Relaxed structures from a DFT study of interstitial C near the interface of SiO2 on the polar faces of 4H-SiC

They can include metastable forms and reference structures, such as a clean host or a free molecule. Learned potentials proposed many of the starting structures, and made any amorphous part.

A periodic cell (C183H16O126Si240, charge -2), relaxed in HSE06:
565
Lattice="10.6704 11.089 0 -11.524 11.089 0 -0.8096 0.6209 25.9901" pbc="T T T"
C 3.645 15.716 0.514
C 4.097 4.657 0.558
C -7.913 7.639 0.637
C 3.145 7.598 0.645
C -6.562 12.767 0.649
C 0.95 5.298 0.722
C -4.936 6.862 0.714
C 6.227 6.874 0.691
C -2.822 9.034 0.717
C 8.32 9.065 0.734
C 4.518 12.709 0.663
C 0.581 16.385 0.737
C 1.918 2.409 0.786
C -1.082 3.049 0.827
C -1.925 6.069 0.845
C 0.181 8.29 0.847
C -5.776 9.832 0.801
C 5.326 9.808 0.773
C 2.34 10.522 0.766
C -8.746 10.593 0.77
C -0.654 11.194 0.783
C 10.465 11.23 0.794
C -3.539 12.137 0.754
C 7.55 12.121 0.77
C 1.482 13.454 0.77
C -1.483 14.142 0.805
C -4.453 14.981 0.818
C 6.614 14.971 0.8
C -0.217 19.392 0.823
C -2.297 17.146 0.853
Si 2.78 5.83 1.169
Si 3.217 13.974 1.241
Si -7.854 14.05 1.237
Si 2.348 16.948 1.181
Si -6.208 8.101 1.341
Si 4.883 8.054 1.258
Si -9.177 8.848 1.347
Si -4.049 10.337 1.29
Si 7.047 10.316 1.286
Si -5.771 16.229 1.27
Si 5.32 16.215 1.301
Si 0.619 3.585 1.396
Si -2.353 4.317 1.42
Si -0.22 6.582 1.449
Si -3.242 7.328 1.371
Si 1.915 8.785 1.366
Si -1.107 9.497 1.395
Si 4.049 11.015 1.36
Si -7.033 11.09 1.357
Si 1.062 11.724 1.374
Si -10.026 11.786 1.398
Si -4.909 13.285 1.359
Si 6.179 13.253 1.366
Si 0.205 14.662 1.394
Si -2.769 15.407 1.422
Si -0.619 17.678 1.45
Si -3.637 18.424 1.355
Si -1.51 20.613 1.394
Si -1.869 12.453 1.511
Si 9.222 12.455 1.526
C 2.745 5.837 3.149
C 2.343 16.937 3.135
C -6.207 8.079 3.227
C 4.888 8.063 3.191
C -9.174 8.818 3.24
C -4.052 10.318 3.21
C 7.043 10.308 3.207
C 4.047 11.026 3.246
C -7.044 11.051 3.249
C -7.889 13.99 3.19
C 3.207 13.984 3.171
C -5.772 16.21 3.208
C 5.311 16.201 3.206
C -3.62 18.413 3.246
C 0.628 3.61 3.283
C -2.356 4.354 3.29
C -0.22 6.569 3.308
C -3.219 7.325 3.254
C 1.908 8.8 3.261
C -1.093 9.523 3.279
C 1.058 11.75 3.264
C -10.034 11.767 3.281
C -1.905 12.478 3.348
C -4.912 13.244 3.255
C 6.176 13.236 3.253
C 0.212 14.697 3.274
C -2.767 15.444 3.293
C -0.622 17.665 3.305
C -1.501 20.62 3.277
C 9.187 12.475 3.36
Si 2.356 4.126 3.831
Si 4.457 6.338 3.808
Si -4.497 8.58 3.845
Si 6.594 8.561 3.823
Si -6.2 14.491 3.842
Si 4.893 14.474 3.847
Si 1.93 15.215 3.823
Si 4.035 17.436 3.827
Si 0.225 1.9 3.932
Si -0.641 4.842 3.903
Si -3.652 5.596 3.863
Si 1.505 7.065 3.86
Si -1.508 7.804 3.896
Si -7.475 9.323 3.864
Si 3.62 9.289 3.854
Si 0.63 10.021 3.886
Si 8.734 10.747 3.907
Si -2.36 10.754 3.909
Si -5.34 11.53 3.868
Si 5.751 11.509 3.864
Si -8.319 12.284 3.866
Si 2.771 12.258 3.854
Si -0.198 12.981 3.921
Si -3.213 13.724 3.9
Si 7.88 13.718 3.902
Si -1.062 15.935 3.899
Si -4.076 16.688 3.856
Si 1.09 18.171 3.855
Si -1.924 18.899 3.892
Si 0.21 21.127 3.888
C 2.349 4.124 5.75
C -6.634 6.346 5.734
C 4.458 6.344 5.729
C -4.501 8.57 5.746
C 6.595 8.563 5.735
C 1.928 15.216 5.738
C 0.209 1.897 5.809
C -0.649 4.848 5.784
C -3.65 5.597 5.756
C 1.496 7.072 5.761
C -1.508 7.808 5.782
C -7.48 9.31 5.764
C 3.616 9.301 5.76
C -10.465 10.033 5.785
C 0.626 10.031 5.785
C -2.367 10.757 5.791
C 8.73 10.752 5.79
C -5.346 11.509 5.765
C 5.748 11.504 5.76
C -8.33 12.263 5.774
C 2.765 12.26 5.762
C -0.215 12.987 5.8
C -3.217 13.722 5.783
C 7.875 13.719 5.784
C -6.201 14.473 5.754
C 4.893 14.47 5.75
C -1.067 15.941 5.779
C -4.07 16.688 5.755
C 1.081 18.167 5.753
C -1.927 18.899 5.778
Si 0.649 3.629 6.386
Si -2.363 4.36 6.376
Si 2.77 5.844 6.381
Si -0.21 6.578 6.375
Si -3.227 7.33 6.365
Si -6.206 8.071 6.371
Si 4.89 8.063 6.365
Si -9.179 8.803 6.389
Si 1.915 8.796 6.386
Si -1.08 9.533 6.401
Si -4.076 10.282 6.399
Si 7.019 10.272 6.392
Si -7.052 11.031 6.393
Si 4.043 11.02 6.386
Si -10.031 11.76 6.408
Si 1.063 11.756 6.402
Si -1.936 12.486 6.386
Si 9.159 12.482 6.388
Si -4.931 13.231 6.379
Si 6.164 13.223 6.378
Si -7.901 13.985 6.388
Si 3.194 13.979 6.384
Si 0.224 14.718 6.379
Si -2.788 15.453 6.372
Si -5.788 16.204 6.355
Si 5.309 16.201 6.361
Si 2.346 16.935 6.381
Si -0.631 17.671 6.37
Si -3.652 18.418 6.358
Si -1.504 20.622 6.4
C -3.233 7.334 8.242
C -5.794 16.204 8.246
C 5.302 16.202 8.246
C -0.632 17.674 8.248
C -3.657 18.425 8.238
C 0.648 3.629 8.267
C -2.364 4.358 8.257
C 2.763 5.843 8.285
C -0.21 6.582 8.253
C -6.207 8.067 8.268
C 4.89 8.065 8.267
C -9.184 8.8 8.283
C 1.911 8.798 8.282
C -1.083 9.536 8.288
C -4.079 10.282 8.293
C 7.017 10.28 8.289
C -7.057 11.023 8.293
C 4.037 11.021 8.287
C -10.04 11.762 8.3
C 1.057 11.76 8.295
C -1.942 12.481 8.261
C 9.153 12.48 8.263
C -4.938 13.218 8.265
C 6.156 13.215 8.263
C -7.905 13.977 8.293
C 3.191 13.974 8.286
C 0.224 14.718 8.26
C -2.787 15.449 8.254
C 2.337 16.932 8.281
C -1.507 20.627 8.287
Si -1.932 6.116 8.825
Si -1.48 14.196 8.846
Si 6.567 14.946 8.835
Si -4.53 14.95 8.833
Si -2.357 17.207 8.821
Si -1.053 3.106 8.85
Si 1.057 5.348 8.912
Si -4.931 6.833 8.887
Si -7.905 7.568 8.914
Si 3.193 7.566 8.914
Si 0.202 8.301 8.9
Si -2.798 9.048 8.903
Si -5.785 9.787 8.922
Si 5.311 9.783 8.918
Si -8.76 10.526 8.916
Si 2.335 10.522 8.912
Si -11.757 11.268 8.909
Si -0.66 11.267 8.906
Si -3.646 12.01 8.915
Si 7.45 12.006 8.914
Si -6.637 12.744 8.941
Si 4.458 12.739 8.937
Si -9.609 13.493 8.927
Si 1.487 13.49 8.922
Si -7.486 15.7 8.918
Si 3.61 15.697 8.915
Si 0.63 16.436 8.907
Si -5.356 17.922 8.885
Si -0.224 19.392 8.899
Si -3.224 20.136 8.9
C -1.045 3.093 10.711
C -1.936 6.12 10.674
C -1.471 14.183 10.707
C -4.542 14.938 10.685
C 6.554 14.935 10.686
C -2.361 17.211 10.67
C 1.051 5.343 10.822
C -4.934 6.83 10.784
C -7.906 7.568 10.82
C 3.192 7.567 10.822
C 0.193 8.295 10.791
C -2.804 9.046 10.798
C -5.789 9.785 10.826
C 5.307 9.784 10.825
C -8.769 10.526 10.805
C 2.325 10.523 10.801
C -11.766 11.275 10.801
C -0.669 11.274 10.798
C -3.646 12.014 10.826
C 7.45 12.012 10.826
C -9.615 13.5 10.834
C 1.48 13.498 10.828
C -7.486 15.699 10.827
C 3.61 15.697 10.822
C 0.624 16.431 10.817
C -5.358 17.92 10.784
C -0.233 19.385 10.79
C -3.229 20.135 10.796
C -6.644 12.741 10.873
C 4.451 12.738 10.868
Si -2.367 4.353 11.089
Si -2.792 15.444 11.086
Si -5.328 5.092 11.384
Si -0.26 6.561 11.395
Si -3.218 7.299 11.383
Si -9.202 8.801 11.415
Si 1.896 8.799 11.416
Si -1.086 9.543 11.39
Si -4.08 10.283 11.437
Si 7.018 10.28 11.436
Si -10.053 11.766 11.406
Si 1.043 11.764 11.403
Si -1.938 12.516 11.449
Si 6.176 13.252 11.449
Si -5.753 16.184 11.387
Si 2.335 16.932 11.447
Si -0.686 17.651 11.391
Si -3.643 18.389 11.383
Si -1.512 20.632 11.392
Si -1.512 1.426 11.452
Si 0.602 3.622 11.456
Si 2.763 5.843 11.454
Si -6.199 8.061 11.459
Si 4.899 8.06 11.461
Si -7.077 11 11.48
Si 4.017 10.996 11.476
Si -4.919 13.256 11.45
Si -7.924 13.992 11.503
Si 3.171 13.989 11.497
Si 0.175 14.71 11.451
C -2.365 4.336 12.812
C -2.789 15.427 12.81
C -5.286 5.08 13.264
C -0.292 6.531 13.296
C -3.204 7.268 13.278
C -9.226 8.797 13.289
C 1.872 8.794 13.291
C -1.088 9.557 13.259
C -4.086 10.283 13.325
C 7.013 10.278 13.324
C -10.053 11.768 13.263
C 1.042 11.765 13.26
C -5.71 16.171 13.267
C 2.35 16.947 13.35
C -0.717 17.62 13.292
C -3.627 18.357 13.277
C -1.513 20.646 13.261
C -1.521 1.451 13.429
C 0.557 3.626 13.408
C 2.778 5.858 13.36
C -6.187 8.056 13.4
C 4.913 8.054 13.404
C -7.084 10.981 13.403
C 4.008 10.976 13.396
C -1.946 12.541 13.425
C -4.907 13.269 13.383
C 6.187 13.264 13.384
C 0.13 14.713 13.402
C -7.947 14.012 13.467
C 3.147 14.009 13.461
Si -0.911 4.791 13.841
Si -3.466 5.435 13.786
Si -1.51 7.814 13.84
Si -1.335 15.881 13.837
Si -3.89 16.525 13.786
Si -1.933 18.902 13.841
Si -2.749 2.88 13.872
Si -6.552 6.298 13.911
Si 4.549 6.297 13.922
Si 1.414 7.071 13.893
Si -4.443 8.527 13.949
Si -10.486 10.048 13.88
Si 0.61 10.044 13.877
Si -2.375 10.775 13.921
Si 8.722 10.773 13.926
Si -3.173 13.971 13.869
Si 0.988 18.161 13.886
Si 0.218 1.874 13.988
Si 2.236 4.198 14.048
Si 6.658 8.524 13.953
Si -7.55 9.216 14.03
Si 3.547 9.211 14.035
Si -5.363 11.522 13.969
Si 5.729 11.512 13.958
Si -8.37 12.237 13.962
Si 2.724 12.233 13.96
Si -0.209 12.96 13.987
Si -6.18 14.507 13.963
Si 4.912 14.503 13.955
Si 1.808 15.287 14.033
C -2.385 4.407 15.128
C -2.806 15.496 15.127
H 1.252 7.145 15.34
H 0.827 18.234 15.332
O -6.328 6.164 15.54
O 4.781 6.16 15.55
O -1.573 7.946 15.469
O -10.44 10.217 15.525
O 0.655 10.21 15.52
O -2.374 10.513 15.55
O -1.992 19.03 15.471
O 0.419 1.661 15.648
O -4.123 8.563 15.578
O 6.984 8.554 15.582
O -7.789 8.94 15.646
O 8.725 10.505 15.555
O -5.485 11.545 15.585
O 5.588 11.5 15.57
O -8.585 12.112 15.591
O 2.508 12.109 15.589
O -0.012 12.743 15.647
O -6.015 14.725 15.591
O 5.065 14.721 15.585
O 1.533 15.585 15.644
O 1.965 4.485 15.661
O 3.315 8.928 15.652
Si -2.629 9.004 16.113
Si -3.048 20.085 16.121
H -2.404 4.447 16.213
Si -10.01 11.635 16.218
Si 1.083 11.625 16.218
H -2.823 15.536 16.212
Si -6.361 16.003 16.523
Si 4.724 16.004 16.507
H -0.728 1.802 17.069
Si 2.371 5.125 17.107
O 2.426 6.74 17.084
Si 3.051 8.239 17.116
Si -8.059 8.256 17.108
Si 5.747 11.819 17.131
H -1.165 12.857 17.072
Si 1.937 16.233 17.082
O 1.984 17.847 17.079
Si -5.359 11.861 17.152
O 6.98 12.845 17.266
O -4.118 12.872 17.336
O -7.672 15.645 17.393
O 3.413 15.66 17.383
O -4.876 5.287 17.647
O -2.389 8.949 17.678
O 4.42 12.538 17.732
O -6.692 12.588 17.732
O -5.289 16.376 17.663
O -2.795 20.024 17.688
O -6.616 8.204 17.81
O 4.498 8.19 17.817
O -9.895 11.5 17.819
O 1.189 11.478 17.817
O -1.129 1.555 17.91
O -5.104 10.428 17.874
O 6.028 10.396 17.857
O -1.548 12.633 17.928
O 2.038 9.087 18.047
O -9.059 9.106 18.051
O 1.479 4.594 18.34
Si 8.119 13.223 18.347
O 1.044 15.692 18.314
Si -2.95 13.248 18.387
O -2.492 3.757 18.475
O -2.836 14.868 18.505
O -2.234 6.468 18.654
Si -5.575 9.088 18.655
Si 5.541 9.074 18.662
O -2.616 17.557 18.694
Si -2.769 7.978 18.908
Si -9.644 10.328 18.941
Si 1.435 10.299 18.938
Si -3.164 19.065 18.932
O -4.376 8.077 19.019
O -4.771 19.169 19.049
Si -7.03 13.33 19.143
Si 4.077 13.293 19.128
Si -5.287 5.033 19.236
O 2.519 13.7 19.241
O -8.586 13.718 19.304
Si -5.687 16.138 19.262
Si -2.485 5.063 19.438
O -6.087 14.587 19.413
O 5.006 14.564 19.388
Si -2.864 16.158 19.486
O 0.025 9.991 19.648
Si 1.428 14.811 19.636
Si 1.805 3.716 19.69
O 7.679 12.472 19.71
H -6.733 17.041 19.731
H 4.323 17.009 19.703
O -0.38 21.105 19.653
O -3.369 12.557 19.783
O -6.263 9.564 20.021
O 4.841 9.576 20.008
O 0.432 2.974 20.134
O -3.947 5.238 20.113
O -4.336 16.316 20.133
O -2.117 8.585 20.231
O 2.469 10.643 20.152
O -8.607 10.662 20.159
O 0.075 14.111 20.174
O 4.467 12.25 20.278
O -6.592 12.261 20.259
O -2.478 19.649 20.253
O -1.384 4.833 20.57
O -1.769 15.94 20.645
Si -7.062 10.789 20.69
Si 4.007 10.763 20.694
Si -1.059 9.655 20.806
Si -1.455 20.76 20.811
O 2.281 4.631 20.944
O 1.995 15.754 20.853
Si -0.628 3.559 21.233
Si 8.169 12.199 21.224
O -1.882 10.963 21.288
O 9.205 10.952 21.272
Si -2.864 12.251 21.283
Si -0.958 14.693 21.292
O -1.691 2.435 21.659
O -1.98 13.54 21.731
O 0.642 17.801 21.763
O 0.939 6.617 21.948
O -0.343 8.939 22.049
O 6.862 11.953 22.147
O -0.683 20.097 22.068
O -6.599 10.742 22.238
O 4.441 10.715 22.245
O -4.185 12.042 22.206
Si 1.232 16.344 22.167
Si 1.508 5.132 22.318
O 0.208 4.128 22.471
O -0.012 15.316 22.471
Si -0.003 7.573 22.837
Si -0.219 18.731 22.775
Si 5.611 11.474 23.082
Si -5.491 11.597 23.09
O -1.358 6.718 23.176
O -1.508 17.861 23.248
O 2.123 16.586 23.493
O 2.226 5.011 23.714
O -6.28 12.767 23.824
C 3.412 7.253 23.919
O 4.878 12.654 23.887
O 4.535 8.226 23.979
O 0.741 19.053 24.04
O -2.601 15.506 24.1
O -2.408 4.45 24.169
O 3.614 14.738 24.238
O -1.311 2.089 24.343
O -6.027 5.978 24.331
O 0.639 7.966 24.262
O -7.163 8.181 24.281
O -4.451 8.281 24.291
O 2.341 9.879 24.344
O 6.218 10.581 24.265
O -4.943 10.696 24.306
O -1.722 13.099 24.344
O -7.289 14.996 24.273
Si 3.715 5.511 24.443
O -8.681 10.162 24.362
O -2.393 10.384 24.358
O 0.03 11.203 24.361
O -11.029 11.344 24.351
O 2.298 12.486 24.359
O -8.83 12.759 24.379
O -6.025 16.973 24.43
O -4.451 19.303 24.362
O -2.732 21.547 24.37
Si -1.624 5.858 24.505
Si -1.864 16.917 24.506
Si 3.249 16.237 24.615
Si 2.202 8.267 24.7
Si -7.407 13.502 24.727
Si 5.673 7.434 24.784
Si -5.782 7.51 24.835
Si -8.642 8.605 24.78
Si -3.8 9.701 24.848
Si 3.673 13.236 24.768
Si 7.429 9.706 24.862
Si 1.553 11.15 24.899
Si -9.525 11.412 24.915
Si -1.428 11.604 24.91
Si 9.701 11.701 24.919
Si -2.312 3.12 25.097
Si -2.688 14.191 25.07
O -0.223 5.625 25.323
O -0.439 16.732 25.31
O -2.632 6.766 25.401
O -4.033 13.212 25.366
O 7.049 13.191 25.386
O -2.889 17.74 25.427
H 1.038 3.059 25.68
H -4.823 4.494 25.696
H -0.627 8.852 25.744
H 4.488 10.424 25.669
H -6.609 10.472 25.699
H 0.593 14.08 25.666
H -5.261 15.623 25.711
H -1.053 19.972 25.718
